Relaxed structures: amorphous Ta45Al37Hf18 oxide

A learned potential made each cell by melting and quenching, and DFT then relaxed it at 0 K.

A cell of the glass, with its volume free (Al12Hf6O65Ta14), relaxed in r2SCAN+rVV10:
97
Lattice="10.5117 0 0 0 10.5117 0 0 0 10.5117" pbc="T T T"
Ta 0.808 5.13 0.02
O 7.206 6.648 0.044
O 2.206 8.449 0.008
O 4.639 8.295 0.07
Al 4.212 4.697 0.321
O 9.083 1.093 0.756
O 8.789 3.38 0.967
O 0.952 3.577 1.045
O 5.811 0.608 1.131
Ta 8.004 5.168 1.071
O 9.787 5.928 1.152
O 6.085 4.583 1.251
Ta 10.052 10.117 1.447
O 4.128 6.133 1.476
O 1.629 6.298 1.476
Ta 3.18 7.8 1.539
O 1.251 0.21 1.574
O 3.454 3.74 1.831
Hf 5.321 2.674 1.935
O 3.578 9.771 1.856
O 7.242 9.391 2.367
O 7.479 6.672 2.481
O 9.814 8.378 2.451
Al 0.344 6.922 2.59
Ta 5.47 9.954 2.647
Al 2.562 0.447 2.721
Ta 8.846 2.285 2.687
O 7.034 2.018 2.781
Ta 1.803 3.662 2.835
Hf 5.633 6.021 2.843
O 4.896 8.046 2.817
O 4.284 1.272 3.048
O 8.117 4.448 3.065
O 1.914 7.936 3.091
Al 8.187 8.14 3.119
O 9.547 0.578 3.177
O 10.386 3.552 3.336
O 2.01 1.982 3.478
O 5.34 4.147 3.571
O 10.124 6.03 3.962
O 2.237 4.6 4.447
O 2.636 10.23 4.376
O 5.653 10.425 4.512
O 8.708 2.607 4.741
Ta 9.161 4.593 4.711
Al 2.095 8.602 4.71
O 5.619 6.351 4.821
O 8.304 8.314 4.829
Hf 3.922 1.142 5.177
Al 5.34 4.477 5.328
O 4.112 3.107 5.449
O 0.565 8.25 5.407
O 3.464 7.989 5.552
O 7.153 4.514 5.674
O 0.329 3.434 6.015
Ta 9.532 9.081 6.034
Al 6.46 10.374 6.102
O 8.167 0.202 6.225
Ta 2.272 3.643 6.186
O 0.208 0.158 6.255
Ta 4.971 7.332 6.339
O 2.263 1.641 6.375
Hf 9.507 1.782 6.393
O 6.149 8.744 6.52
O 4.314 5.421 6.673
O 9.235 5.378 6.689
O 5.187 0.928 6.767
O 1.826 5.252 7.257
O 8.45 2.955 7.587
Al 1.335 0.594 7.709
Ta 7.361 4.629 7.658
O 6.58 6.492 7.74
O 9.431 8.394 7.715
O 5.88 3.552 7.79
Al 0.121 5.345 7.769
O 3.267 3.372 7.951
O 4.169 8.025 8.132
O 1.554 9.299 8.22
Al 3.478 5.14 8.282
O 10.387 1.449 8.393
Hf 4.687 2.023 8.6
O 2.808 0.759 8.746
Al 0.189 8.349 8.961
O 10.462 4.126 9.101
O 0.392 6.593 9.058
Ta 3.347 9.379 9.227
O 4.911 0.055 9.318
O 7.15 1.542 9.371
O 4.812 5.686 9.421
Ta 6.023 7.427 9.425
O 7.951 4.523 9.544
O 6.986 9.04 9.475
Hf 8.947 2.466 9.558
O 2.605 4.998 9.913
Al 6.509 0.093 10.08
O 4.731 2.927 10.405
O 10.074 9.171 10.353

A cell of the glass, with its volume free (Al12Hf6O70Ta16), relaxed in r2SCAN+rVV10:
104
Lattice="11.0216 0 0 0 11.0216 0 0 0 11.0216" pbc="T T T"
O 0.938 3.505 0.055
O 1.513 6.048 0.086
Al 8.039 1.779 0.153
O 4.577 10.634 0.45
Ta 10.894 9.686 0.55
Ta 5 8.659 0.591
O 9.688 1.781 0.73
O 7.364 3.302 0.739
O 0.857 0.244 0.835
O 3.472 4.813 1.003
O 7.126 0.589 1.103
Al 8.015 10.085 1.164
Ta 0.335 2.013 1.517
Al 5.442 0.571 1.674
Ta 1.488 4.879 1.656
O 8.385 5.272 1.689
O 6.793 8.986 1.657
O 4.627 2.059 1.769
O 0.384 8.576 1.833
O 10.754 4.01 2.13
O 2.041 2.979 2.162
O 9.437 10.214 2.155
O 4.563 8.407 2.343
Al 7.37 3.916 2.548
Ta 3.979 3.543 2.67
O 0.491 6.187 2.7
O 5.677 4.256 2.863
Ta 9.68 5.437 3.223
O 5.398 10.811 3.217
O 0.012 1.506 3.253
O 2.757 5.218 3.302
O 8.53 2.863 3.399
Al 6.052 9.024 3.373
Al 0.229 7.968 3.524
O 9.566 7.237 3.614
O 1.993 8.056 3.865
Al 9.23 10.221 3.905
O 7.727 5.133 3.992
O 6.263 7.461 4.247
O 7.608 9.638 4.285
O 3.604 2.88 4.423
O 10.696 9.394 4.519
Hf 9.958 2.413 4.708
Ta 2.461 6.52 4.72
Al 4.703 0.137 4.789
O 10.021 4.612 4.881
O 3.015 0.354 5.022
O 9.342 0.507 5.123
O 0.978 3.265 5.098
Ta 6.756 6.033 5.272
O 0.694 6.479 5.4
O 5.328 9.621 5.404
Ta 2.317 1.996 5.665
O 3.838 7.218 5.72
O 5.413 1.311 5.876
O 5.339 5.026 6.005
Al 7.151 9.429 6.013
O 0.766 0.952 6.134
Hf 10.737 10.33 6.337
O 2.516 5.032 6.399
Hf 0.41 4.773 6.47
O 8.156 6.19 6.49
Al 4.673 8.45 6.527
O 8.891 9.048 6.654
O 10.144 3.075 6.869
O 6.315 7.947 7.009
O 7.852 2.206 7.261
Al 9.056 7.416 7.299
O 6.959 10.622 7.346
O 2.721 2.673 7.42
O 1.013 9.251 7.409
Ta 4.116 4.576 7.468
Ta 6.11 1.478 7.563
O 10.542 6.637 7.734
O 5.334 3.231 7.932
O 3.839 9.009 7.911
O 9.708 0.073 8.026
Ta 9.476 2.02 8.315
O 4.736 6.136 8.48
O 0.675 4.646 8.615
O 2.147 6.922 8.849
O 8.346 7.907 8.842
Ta 2.221 8.939 8.817
O 5.055 0.701 8.907
Hf 8.13 9.999 8.872
O 0.331 1.893 8.955
Hf 6.41 7.263 9.068
O 3.159 4.44 9.237
Ta 1.79 2.972 9.436
Ta 0.358 6.388 9.444
O 7.946 1.016 9.566
O 9.071 3.34 9.693
O 7.278 5.536 9.677
O 2.388 10.564 9.655
O 6.369 9.097 9.949
Al 3.816 0.445 10.076
O 0.409 8.504 10.062
O 3.021 1.961 10.339
Hf 3.534 6.108 10.378
O 9.932 5.921 10.605
O 3.344 8.233 10.647
Ta 8.447 4.74 10.798
O 9.065 9.821 10.773
O 5.406 6.85 10.93

A cell of the glass, with its volume free (Al13Hf6O69Ta15), relaxed in r2SCAN+rVV10:
103
Lattice="10.8278 0 0 0 10.8278 0 0 0 10.8278" pbc="T T T"
O 2.442 7.787 0.113
O 8.402 2.727 0.214
O 3.514 1.587 0.386
O 7.788 8.01 0.481
Ta 2.261 2.899 0.749
O 6.664 0.922 0.823
O 5.536 3.425 0.813
Al 0.893 7.947 0.976
O 9.708 4.49 1.116
Ta 0.143 0.223 1.323
O 3.73 9.905 1.384
O 3.633 5.803 1.673
O 0.76 6.351 1.663
Ta 5.353 4.976 1.795
O 6.931 5.976 1.91
Al 9.138 3.019 2.001
O 0.321 9.341 1.956
O 7.653 9.839 1.98
O 1.566 1.22 2.209
O 9.632 1.273 2.16
O 1.999 3.95 2.246
Al 10.235 5.457 2.44
Ta 7.492 7.904 2.474
O 9.223 6.937 2.722
O 5.553 7.985 2.683
Ta 7.291 0.891 2.812
O 7.588 2.711 2.8
Ta 3.945 8.929 2.925
O 2.44 7.864 3.095
Hf 2.161 5.817 3.212
O 9.973 3.873 3.391
O 4.988 4.133 3.462
O 5.841 0.879 3.881
Al 1.705 1.198 4
O 0.287 5.837 4.174
O 7.774 8.497 4.216
O 8.463 0.222 4.271
O 3.254 1.88 4.417
Al 9.726 6.952 4.448
O 4.053 10.045 4.352
O 0.278 1.964 4.691
O 1.964 4.035 4.721
O 3.541 5.89 4.668
Al 0.216 3.823 4.827
O 1.446 10.487 4.839
Ta 3.828 3.824 4.96
Al 4.561 0.829 5.125
O 8.548 5.86 5.071
O 10.373 8.41 5.053
Al 9.673 1.12 5.177
O 5.733 6.604 5.639
Al 8.242 9.62 5.558
O 4.904 2.544 6.029
O 2.204 7.92 6.136
Ta 0.887 9.201 6.069
O 8.754 2.221 6.223
O 9.721 10.574 6.334
Ta 7.396 6.553 6.409
Hf 3.909 6.781 6.543
O 10.798 3.714 6.672
O 8.115 8.249 6.674
O 7.021 10.589 6.654
O 4.224 0.262 6.79
O 3.815 4.583 6.819
O 7.181 4.591 6.909
O 4.785 8.447 7.118
Ta 8.81 3.885 7.311
O 9.414 5.898 7.468
Al 4.265 3.061 7.639
O 1.418 10.345 7.749
Hf 8.353 0.785 7.793
O 10.806 8.39 7.838
Al 2.919 0.427 7.903
O 2.606 2.204 7.996
Hf 5.541 9.899 8.027
O 6.782 6.711 8.319
O 10.423 1.169 8.488
O 7.897 2.655 8.522
Hf 0.658 2.807 8.554
O 3.624 6.529 8.568
O 8.838 9.853 8.816
Ta 10.411 6.75 8.867
O 5.238 2.81 9.012
O 9.931 4.001 9.04
Ta 10.746 9.958 9.14
O 3.848 10.519 9.214
O 6.832 0.601 9.251
O 1.141 5.922 9.32
O 6.236 8.878 9.685
O 7.172 4.674 10.093
O 9.014 6.255 10.075
Ta 6.915 6.661 10.102
Ta 6.626 2.48 10.262
Ta 3.136 6.188 10.276
O 10.758 8.291 10.27
O 2.825 4.243 10.365
Al 8.902 4.392 10.436
O 1.368 10.611 10.522
O 0.728 2.431 10.602
O 5.143 6.197 10.712
Hf 7.588 10.043 10.689
Al 3.192 10.744 10.811
O 9.672 10.704 10.776

A cell of the glass, with its volume free (Al12Hf6O70Ta16), relaxed in r2SCAN+rVV10:
104
Lattice="10.9648 0 0 0 10.9648 0 0 0 10.9648" pbc="T T T"
Ta 4.873 3.028 0.005
Ta 7.864 4.535 0.021
Ta 0.391 2.423 0.115
Hf 9.602 9.686 0.118
O 9.779 0.845 0.315
Ta 7.921 1.368 0.469
O 5.501 8.713 0.467
O 7.712 10.451 0.524
Ta 5.141 6.815 0.615
O 6.732 2.928 0.85
O 9.158 3.308 0.829
Hf 4.625 10.797 0.778
O 4.417 4.581 0.913
O 6.924 5.834 0.873
O 4.026 1.753 1.016
O 3.395 6.831 1.141
O 8.764 8.224 1.144
O 0.409 9.648 1.281
O 2.88 10.025 1.563
Hf 7.07 8.907 1.856
O 0.295 2.831 2.049
O 5.981 10.714 2.331
O 8.327 1.508 2.444
Hf 2.995 5.354 2.462
O 5.993 7.292 2.602
Al 9.604 2.78 2.754
O 1.042 5.723 2.83
Ta 1.309 10.206 2.98
O 2.792 3.387 3.091
O 1.842 0.948 3.346
O 5.641 2.059 3.339
O 4.857 4.751 3.509
O 7.895 9.717 3.461
Al 1.247 2.627 3.598
O 9.359 4.343 3.655
O 3.515 6.82 3.721
O 10.553 10.265 3.841
Ta 6.92 0.824 3.887
Al 4.361 3.073 3.86
O 10.513 1.972 4.185
O 2.062 9.034 4.155
Ta 5.432 6.443 4.286
O 9.748 7.33 4.299
Ta 0.147 5.876 4.458
Ta 9.017 9.037 4.832
O 7.566 2.611 4.927
O 0.972 3.977 4.93
O 7.057 5.586 4.936
O 5.287 8.239 5.035
O 5.94 0.139 5.245
O 8.61 0.237 5.223
Ta 8.299 4.236 5.287
O 4.038 2.659 5.523
O 1.334 6.761 5.532
Hf 3.14 7.932 5.456
Ta 10.446 0.657 5.615
O 4.354 6.122 5.921
O 1.324 0.529 5.996
O 9.995 5.136 6.031
O 7.529 8.914 6.004
O 10.444 9.447 6.066
Al 5.626 9.658 6.141
O 3.796 9.785 6.127
Al 0.552 3.665 6.647
O 10.194 2.411 6.743
Al 2.494 10.591 6.945
O 8.077 4.281 7.302
Ta 3.954 2.532 7.353
O 9.097 7.644 7.4
O 2.142 3.238 7.456
O 5.123 4.399 7.509
O 3.485 7.757 7.556
O 10.08 0.126 7.675
O 1.52 9.279 7.684
O 3.454 0.829 7.772
O 5.942 2.018 7.759
O 6.308 7.27 7.771
Al 7.531 8.576 7.844
Ta 4.7 6.286 7.88
O 6.352 10.047 7.884
Al 6.619 3.638 7.995
Hf 9.779 5.834 8.018
Ta 10.479 9.085 7.994
O 0.418 4.689 8.123
Al 9.634 1.665 8.33
O 0.266 7.265 8.487
Al 2.052 7.481 8.611
Al 6.505 0.638 8.72
O 2.805 5.788 8.695
Al 2.014 4.256 9
O 8.092 1.416 9.225
O 8.753 9.218 9.162
O 10.473 2.627 9.446
O 3.819 3.168 9.382
O 6.562 3.952 9.701
O 0.164 9.787 9.737
O 8.925 5.461 9.778
O 5.098 6.375 9.813
O 3.571 10.439 10.087
O 2.185 8.154 10.211
O 5.948 0.972 10.414
O 1.534 3.855 10.654
O 1.448 0.953 10.836
Ta 1.91 9.888 10.768

A cell of the glass, with its volume free (Al13Hf6O69Ta15), relaxed in r2SCAN+rVV10:
103
Lattice="10.9795 0 0 0 10.9795 0 0 0 10.9795" pbc="T T T"
Hf 7.865 4.799 0.089
O 10.965 4.202 0.206
Ta 10.751 2.324 0.315
O 4.258 5.23 0.292
O 1.837 2.414 0.401
Al 2.805 4.049 0.378
O 10.557 7.301 0.409
Hf 3.389 7.048 0.467
O 8.815 2.889 0.616
Hf 0.225 9.37 0.58
Ta 3.352 1.161 1.156
O 4.365 2.748 1.183
O 0.089 0.573 1.269
O 8.226 6.319 1.428
O 6.903 9.318 1.47
Al 8.469 10.112 1.628
O 4.485 7.875 1.85
O 6.964 4.248 1.923
O 4.529 10.905 2.036
O 2.329 4.41 2.059
Al 9.632 7.196 2.145
O 9.737 8.972 2.146
O 8.341 0.7 2.242
Al 8.065 2.42 2.227
O 1.312 9.539 2.452
Al 5.27 3.531 2.63
Ta 5.536 9.423 2.727
Al 0.791 0.221 2.846
O 2.278 1.182 2.785
O 10.844 6.033 2.753
O 5.111 5.34 3.023
O 2.517 6.803 2.981
O 6.471 2.269 3.122
Ta 7.043 5.948 3.058
O 9.378 3.034 3.28
Ta 1.303 5.125 3.417
Al 4.337 6.915 3.587
O 6.091 7.56 3.62
Al 2.094 8.432 3.564
O 8.678 7.041 3.707
O 4.015 3.036 3.85
O 3.751 8.87 4.036
O 6.495 10.356 3.996
O 10.893 0.702 4.201
O 1.024 3.251 4.209
Al 6.729 1.071 4.371
Ta 2.615 2.253 4.666
O 7.404 5.202 4.724
Ta 9.881 2.157 4.876
O 8.245 1.396 5.214
O 1.635 5.676 5.184
O 1.525 8.461 5.24
O 2.737 0.471 5.297
O 4.346 6.462 5.376
O 5.471 1.359 5.588
Ta 8.553 6.6 5.622
O 9.817 3.816 6.013
O 10.324 6.75 6.038
Hf 3.056 9.656 6.046
O 7.843 8.217 6.091
O 5.076 9.652 6.109
O 2.822 3.068 6.407
O 10.811 1.502 6.642
Hf 1.214 6.951 6.663
Al 6.461 8.906 6.795
Ta 5.338 0.516 7.213
Ta 4.25 6.425 7.187
O 8.201 5.58 7.262
O 2.993 8.02 7.479
O 1.461 10.076 7.492
O 2.539 5.548 7.587
O 6.885 10.424 7.684
Ta 9.391 4.231 7.783
O 5.741 7.613 7.761
O 3.78 10.689 7.938
Ta 0.299 0.5 8.11
Ta 2.198 3.547 8.12
O 5.084 5.047 8.099
O 9.602 10.458 8.156
O 5.583 1.932 8.352
O 8.311 2.874 8.354
O 0.379 4.241 8.387
O 1.764 1.771 8.501
O 0.41 6.964 8.603
Al 6.979 2.248 9.316
Hf 2.642 9.607 9.327
Ta 8.217 10.24 9.376
Al 6.042 7.55 9.531
O 7.406 8.586 9.549
O 10.464 1.684 9.634
O 3.422 3.676 9.57
O 9.278 5.253 9.644
Al 5.119 4.632 9.824
O 0.801 10.308 9.848
O 4.353 7.981 9.959
O 7.347 0.737 10.062
Ta 0.121 5.948 10.147
O 6.445 5.992 10.181
O 6.425 3.534 10.315
O 3.288 0.039 10.635
O 1.929 5.643 10.676
O 1.965 8.412 10.945
O 9.278 10.02 10.944
